Relaxed structures: I4/mmm Y2BiO2(001) on P-4m2 InGaSb2(001) [zincblende (100)]

5 cells of Y2BiO2(001) on 4 of InGaSb2(001), with [120] along [010]; the film is strained by +3.1% and +3.1% in the plane and −1.8% along its normal. The learned potential PET-MAD placed the film on the substrate, for up to three pairs of terminations. DFT then relaxed up to 6 Å on each side of the interface, with the rest of the substrate held and the rest of the film rigid, and the same atoms of each slab alone.

The interface (10 Bi, 16 Ga, 16 In, 20 O, 32 Sb and 20 Y atoms), relaxed in r2SCAN+rVV10:
114
Lattice="0 8.8893 0 -8.8893 0 0 0 0 50.4" pbc="T T F"
Sb -2.221 0.282 7.089
Ga -6.665 2.224 7.077
Sb -2.216 4.168 7.085
Sb -6.666 4.727 7.089
Ga -2.22 6.669 7.077
Sb -6.661 8.612 7.085
In -8.887 0.003 8.871
In -4.445 0.004 8.874
In -4.442 4.448 8.871
In 0 4.449 8.874
Sb -8.884 2.225 10.605
Sb -4.45 2.226 10.606
Sb -4.439 6.67 10.605
Sb -0.005 6.671 10.606
Ga -6.667 2.222 12.073
Ga -2.222 2.222 12.073
Ga -6.667 6.667 12.073
Ga -2.222 6.667 12.073
Sb -6.667 0 13.56
Sb -2.222 0 13.56
Sb -6.667 4.445 13.56
Sb -2.222 4.445 13.56
In -4.445 0 15.267
In 0 0 15.267
In -4.445 4.445 15.267
In 0 4.445 15.267
Sb -4.445 2.222 16.975
Sb 0 2.222 16.975
Sb -4.445 6.667 16.975
Sb 0 6.667 16.975
Ga -6.667 2.222 18.462
Ga -2.222 2.222 18.462
Ga -6.667 6.667 18.462
Ga -2.222 6.667 18.462
Sb -6.667 0 19.948
Sb -2.222 0 19.948
Sb -6.667 4.445 19.948
Sb -2.222 4.445 19.948
In -4.445 0 21.656
In 0 0 21.656
In -4.445 4.445 21.656
In 0 4.445 21.656
Sb -4.445 2.222 23.363
Sb 0 2.222 23.363
Sb -4.445 6.667 23.363
Sb 0 6.667 23.363
Ga -6.667 2.222 24.85
Ga -2.222 2.222 24.85
Ga -6.667 6.667 24.85
Ga -2.222 6.667 24.85
Sb -6.583 0.014 26.314
Sb -2.303 0.012 26.316
Sb -6.633 4.429 26.343
Sb -2.25 4.439 26.362
In -8.888 0.01 27.845
In -8.87 4.345 28.022
In -4.445 0.11 28.172
In -4.455 4.446 28.155
Sb -8.727 6.713 29.552
Sb -0.049 2.064 29.737
Sb -4.122 6.762 29.885
Sb -4.637 2.255 30.04
Ga -2.085 3.729 30.388
Ga -6.554 5.462 30.489
Y -2.323 1.218 32.375
Y -7.588 2.981 32.422
Y -5.866 8.235 32.38
Y -4.132 4.709 32.482
Y -0.61 6.437 32.487
O -4.102 0.26 33.304
O -6.763 1.134 33.308
O -7.669 7.378 33.323
O -1.456 8.294 33.295
O -0.536 2.056 33.357
O -3.209 2.912 33.434
O -8.558 4.697 33.417
O -5.02 6.513 33.435
O -5.864 3.808 33.501
O -2.372 5.602 33.468
Y -8.551 0.277 34.447
Y -4.993 2.002 34.514
Y -1.435 3.792 34.538
Y -6.788 5.62 34.535
Y -3.229 7.416 34.509
Bi -2.334 1.154 36.626
Bi -7.667 2.932 36.626
Bi -4.112 4.71 36.626
Bi -0.556 6.488 36.626
Bi -5.889 8.266 36.626
Y -8.565 0.262 38.809
Y -5.009 2.04 38.809
Y -1.453 3.818 38.809
Y -6.787 5.596 38.809
Y -3.231 7.374 38.809
O -4.117 0.261 39.856
O -6.783 1.15 39.855
O -0.561 2.038 39.856
O -3.227 2.928 39.855
O -5.895 3.816 39.856
O -8.561 4.706 39.855
O -2.339 5.594 39.856
O -5.005 6.484 39.855
O -7.673 7.372 39.856
O -1.45 8.262 39.855
Y -2.342 1.147 40.913
Y -7.675 2.925 40.913
Y -4.12 4.703 40.913
Y -0.564 6.481 40.913
Y -5.897 8.259 40.913
Bi -8.559 0.273 43.351
Bi -5.003 2.051 43.351
Bi -1.448 3.829 43.351
Bi -6.781 5.607 43.351
Bi -3.225 7.385 43.351

The strained slab of I4/mmm Y2BiO2(001) alone (10 Bi, 20 O and 20 Y atoms), relaxed in r2SCAN+rVV10:
50
Lattice="0 8.8893 0 -8.8893 0 0 0 0 24" pbc="T T F"
Y -2.332 1.167 6.606
Y -7.665 2.945 6.606
Y -4.11 4.723 6.606
Y -0.554 6.501 6.606
Y -5.887 8.279 6.606
O -4.11 0.278 7.473
O -6.776 1.167 7.473
O -0.554 2.056 7.473
O -3.22 2.945 7.473
O -5.888 3.834 7.473
O -8.554 4.723 7.473
O -2.332 5.612 7.473
O -4.998 6.501 7.473
O -7.666 7.39 7.473
O -1.442 8.279 7.473
Y -8.554 0.278 8.666
Y -4.998 2.056 8.666
Y -1.443 3.834 8.666
Y -6.776 5.612 8.666
Y -3.221 7.39 8.666
Bi -2.334 1.169 10.68
Bi -7.668 2.946 10.68
Bi -4.112 4.724 10.68
Bi -0.557 6.502 10.68
Bi -5.89 8.28 10.68
Y -8.566 0.277 12.863
Y -5.01 2.055 12.863
Y -1.454 3.832 12.863
Y -6.788 5.61 12.863
Y -3.232 7.388 12.863
O -4.118 0.275 13.91
O -6.784 1.165 13.91
O -0.562 2.053 13.91
O -3.228 2.942 13.91
O -5.896 3.831 13.91
O -8.562 4.72 13.91
O -2.34 5.609 13.91
O -5.006 6.498 13.91
O -7.674 7.386 13.91
O -1.45 8.276 13.91
Y -2.343 1.162 14.967
Y -7.676 2.94 14.967
Y -4.12 4.717 14.967
Y -0.565 6.495 14.967
Y -5.898 8.273 14.967
Bi -8.56 0.288 17.405
Bi -5.004 2.066 17.405
Bi -1.448 3.844 17.405
Bi -6.782 5.621 17.405
Bi -3.226 7.399 17.405

The interface (10 Bi, 16 Ga, 16 In, 20 O, 32 Sb and 20 Y atoms), relaxed in r2SCAN+rVV10:
114
Lattice="0 8.8893 0 -8.8893 0 0 0 0 50.4" pbc="T T F"
In -0.002 0.01 7.177
In -4.447 4.455 7.177
Sb -4.446 1.781 7.327
Sb -0.004 2.684 7.328
Sb -0.002 6.226 7.327
Sb -4.448 7.129 7.328
Ga -6.671 2.226 8.871
Ga -2.228 2.229 8.873
Ga -6.673 6.673 8.873
Ga -2.226 6.671 8.871
Sb -6.689 0.006 10.4
Sb -2.2 0.004 10.399
Sb -6.644 4.449 10.399
Sb -2.244 4.451 10.4
In -4.445 0 12.098
In 0 0 12.098
In -4.445 4.445 12.098
In 0 4.445 12.098
Sb -4.445 2.222 13.805
Sb 0 2.222 13.805
Sb -4.445 6.667 13.805
Sb 0 6.667 13.805
Ga -6.667 2.222 15.292
Ga -2.222 2.222 15.292
Ga -6.667 6.667 15.292
Ga -2.222 6.667 15.292
Sb -6.667 0 16.778
Sb -2.222 0 16.778
Sb -6.667 4.445 16.778
Sb -2.222 4.445 16.778
In -4.445 0 18.486
In 0 0 18.486
In -4.445 4.445 18.486
In 0 4.445 18.486
Sb -4.445 2.222 20.193
Sb 0 2.222 20.193
Sb -4.445 6.667 20.193
Sb 0 6.667 20.193
Ga -6.667 2.222 21.68
Ga -2.222 2.222 21.68
Ga -6.667 6.667 21.68
Ga -2.222 6.667 21.68
Sb -6.667 0 23.167
Sb -2.222 0 23.167
Sb -6.667 4.445 23.167
Sb -2.222 4.445 23.167
In -4.445 0 24.874
In 0 0 24.874
In -4.445 4.445 24.874
In 0 4.445 24.874
Sb -4.376 2.214 26.564
Sb -0.07 2.23 26.563
Sb -4.395 6.671 26.598
Sb -0.052 6.664 26.597
Ga -6.668 2.222 27.883
Ga -6.669 6.669 28.018
Ga -2.223 2.22 28.203
Ga -2.223 6.668 28.238
Sb -6.851 0.115 29.478
Sb -6.484 4.332 29.474
Sb -2.04 0.051 29.831
Sb -2.408 4.391 29.827
In -8.716 5.893 30.33
In -4.625 7.432 30.328
Y -4 1.281 32.331
Y -0.465 3.152 32.332
Y -5.73 4.939 32.417
Y -2.231 6.661 32.448
Y -7.623 8.385 32.416
O -5.793 0.435 33.289
O -8.469 1.352 33.252
O -2.232 2.217 33.254
O -4.885 3.083 33.252
O -7.561 3.999 33.288
O -1.326 4.861 33.384
O -3.977 5.765 33.448
O -6.676 6.662 33.404
O -0.486 7.558 33.448
O -3.138 8.462 33.384
Y -6.677 2.217 34.397
Y -1.347 0.479 34.468
Y -3.117 3.955 34.468
Y -8.447 5.746 34.501
Y -4.906 7.578 34.501
Bi -4.01 1.328 36.578
Bi -0.454 3.106 36.578
Bi -5.788 4.884 36.578
Bi -2.232 6.662 36.578
Bi -7.566 8.44 36.578
Y -1.352 0.436 38.761
Y -6.686 2.214 38.761
Y -3.13 3.992 38.761
Y -8.463 5.77 38.761
Y -4.908 7.548 38.761
O -5.794 0.434 39.808
O -8.46 1.324 39.808
O -2.238 2.212 39.808
O -4.904 3.102 39.808
O -7.572 3.99 39.808
O -1.348 4.88 39.808
O -4.016 5.768 39.808
O -6.682 6.658 39.808
O -0.46 7.546 39.808
O -3.126 8.435 39.808
Y -4.018 1.321 40.865
Y -0.463 3.099 40.865
Y -5.796 4.877 40.865
Y -2.24 6.655 40.865
Y -7.574 8.433 40.865
Bi -1.346 0.447 43.303
Bi -6.68 2.225 43.303
Bi -3.124 4.003 43.303
Bi -8.458 5.781 43.303
Bi -4.902 7.559 43.303

The interface (10 Bi, 16 Ga, 16 In, 20 O, 32 Sb and 20 Y atoms), relaxed in r2SCAN+rVV10:
114
Lattice="0 8.8893 0 -8.8893 0 0 0 0 50.4" pbc="T T F"
Sb -2.221 0.282 7.123
Ga -6.665 2.224 7.111
Sb -2.216 4.168 7.118
Sb -6.666 4.727 7.123
Ga -2.22 6.669 7.111
Sb -6.661 8.612 7.118
In -8.887 0.003 8.905
In -4.445 0.004 8.908
In -4.442 4.448 8.905
In 0 4.449 8.908
Sb -8.884 2.225 10.639
Sb -4.45 2.226 10.64
Sb -4.439 6.67 10.639
Sb -0.005 6.671 10.64
Ga -6.667 2.222 12.107
Ga -2.222 2.222 12.107
Ga -6.667 6.667 12.107
Ga -2.222 6.667 12.107
Sb -6.667 0 13.594
Sb -2.222 0 13.594
Sb -6.667 4.445 13.594
Sb -2.222 4.445 13.594
In -4.445 0 15.301
In 0 0 15.301
In -4.445 4.445 15.301
In 0 4.445 15.301
Sb -4.445 2.222 17.009
Sb 0 2.222 17.009
Sb -4.445 6.667 17.009
Sb 0 6.667 17.009
Ga -6.667 2.222 18.495
Ga -2.222 2.222 18.495
Ga -6.667 6.667 18.495
Ga -2.222 6.667 18.495
Sb -6.667 0 19.982
Sb -2.222 0 19.982
Sb -6.667 4.445 19.982
Sb -2.222 4.445 19.982
In -4.445 0 21.689
In 0 0 21.689
In -4.445 4.445 21.689
In 0 4.445 21.689
Sb -4.445 2.222 23.397
Sb 0 2.222 23.397
Sb -4.445 6.667 23.397
Sb 0 6.667 23.397
Ga -6.667 2.222 24.883
Ga -2.222 2.222 24.883
Ga -6.667 6.667 24.883
Ga -2.222 6.667 24.883
Sb -6.746 8.865 26.338
Sb -2.225 0.02 26.37
Sb -2.165 4.426 26.382
Sb -6.634 4.464 26.39
In -4.521 8.726 28.001
In -0.018 0.051 28.122
In -4.38 4.326 28.108
In -8.841 4.437 28.135
Sb -4.155 2.022 29.722
Sb -0.692 6.715 29.693
Sb -8.235 2.231 29.799
Sb -4.672 6.598 29.878
Ga -7.212 6.302 30.573
Ga -1.735 2.057 30.799
Bi -5.456 2.434 32.37
Bi -1.25 8.741 32.489
Bi -3.96 7.371 32.702
Bi -2.507 3.688 32.867
Bi -7.478 5.151 32.952
Y -6.755 8.042 34.936
Y -3.195 1.057 35.032
Y -8.621 2.829 35.001
Y -1.447 6.322 34.977
Y -4.979 4.584 35.051
O -5.01 0.107 35.947
O -7.67 0.985 35.855
O -6.793 3.654 36.026
O -8.537 7.215 35.971
O -2.319 8.118 36.016
O -1.434 1.903 36.082
O -4.135 2.788 36.075
O -0.564 4.568 36.059
O -3.209 5.48 36.056
O -5.869 6.36 36.055
Y -0.521 0.1 37.054
Y -5.927 1.863 37.053
Y -2.344 3.689 37.133
Y -7.664 5.449 37.095
Y -4.092 7.264 37.106
Bi -3.221 1.008 39.218
Bi -8.554 2.786 39.218
Bi -4.998 4.564 39.218
Bi -1.443 6.342 39.218
Bi -6.776 8.12 39.218
Y -0.553 0.117 41.214
Y -5.886 1.895 41.214
Y -2.33 3.672 41.214
Y -7.664 5.45 41.214
Y -4.108 7.228 41.214
O -4.994 0.117 42.429
O -7.659 1.008 42.428
O -1.438 1.895 42.429
O -4.103 2.786 42.428
O -6.772 3.673 42.429
O -0.547 4.564 42.428
O -3.216 5.451 42.429
O -5.881 6.342 42.428
O -8.55 7.229 42.429
O -2.325 8.12 42.428
Y -3.216 1.008 43.306
Y -8.55 2.785 43.306
Y -4.994 4.563 43.306
Y -1.438 6.341 43.306
Y -6.772 8.119 43.306

The strained slab of I4/mmm Y2BiO2(001) alone (10 Bi, 20 O and 20 Y atoms), relaxed in r2SCAN+rVV10:
50
Lattice="0 8.8893 0 -8.8893 0 0 0 0 24" pbc="T T F"
Bi -1.455 0.439 6.505
Bi -5.648 2.293 6.603
Bi -2.737 3.244 6.596
Bi -7.27 4.846 6.709
Bi -3.821 7.427 6.772
Y -1.518 6.354 9.044
Y -6.641 8.079 9.019
Y -8.541 2.806 9.055
Y -4.997 4.529 9.147
Y -3.225 0.999 9.199
O -7.62 0.978 10
O -8.524 7.229 9.956
O -0.571 4.565 10.067
O -5.868 6.343 10.148
O -5.009 0.088 10.195
O -1.405 1.893 10.165
O -4.117 2.777 10.23
O -6.795 3.656 10.193
O -3.197 5.44 10.151
O -2.3 8.088 10.199
Y -0.477 0.095 11.117
Y -7.695 5.473 11.119
Y -5.919 1.873 11.209
Y -2.299 3.67 11.204
Y -4.09 7.202 11.226
Bi -3.216 1.002 13.358
Bi -8.55 2.78 13.358
Bi -4.994 4.558 13.358
Bi -1.439 6.335 13.358
Bi -6.772 8.113 13.358
Y -0.548 0.11 15.354
Y -5.882 1.888 15.354
Y -2.326 3.666 15.354
Y -7.66 5.444 15.354
Y -4.104 7.221 15.354
O -4.99 0.11 16.569
O -7.655 1.001 16.568
O -1.434 1.888 16.569
O -4.099 2.779 16.568
O -6.768 3.666 16.569
O -0.543 4.557 16.568
O -3.212 5.444 16.569
O -5.877 6.335 16.568
O -8.546 7.222 16.569
O -2.321 8.113 16.568
Y -3.212 1.001 17.446
Y -8.546 2.779 17.446
Y -4.99 4.557 17.446
Y -1.434 6.335 17.446
Y -6.768 8.112 17.446
